Relaxed crystal structures

LiMn2Ge (F-43m), relaxed in r2SCAN:
{"group": "F-43m", "cell": {"a": 6.011}, "sites": [["Mn", "4a", 0, 0, 0], ["Mn", "4c", 0.25, 0.25, 0.25], ["Li", "4b", 0.5, 0.5, 0.5], ["Ge", "4d", 0.75, 0.75, 0.75]]}

Mn2AsSe (I41/amd), relaxed in r2SCAN:
{"group": "I4_1/amd", "origin": 1, "cell": {"a": 5.333, "c": 10.701}, "sites": [["As", "4a", 0, 0, 0], ["Se", "4b", 0, 0, 0.5], ["Mn", "8e", 0, 0, 0.2454]]}

LiMn2P (F-43m), relaxed in r2SCAN:
{"group": "F-43m", "cell": {"a": 5.684}, "sites": [["Mn", "4a", 0, 0, 0], ["Mn", "4c", 0.25, 0.25, 0.25], ["Li", "4b", 0.5, 0.5, 0.5], ["P", "4d", 0.75, 0.75, 0.75]]}
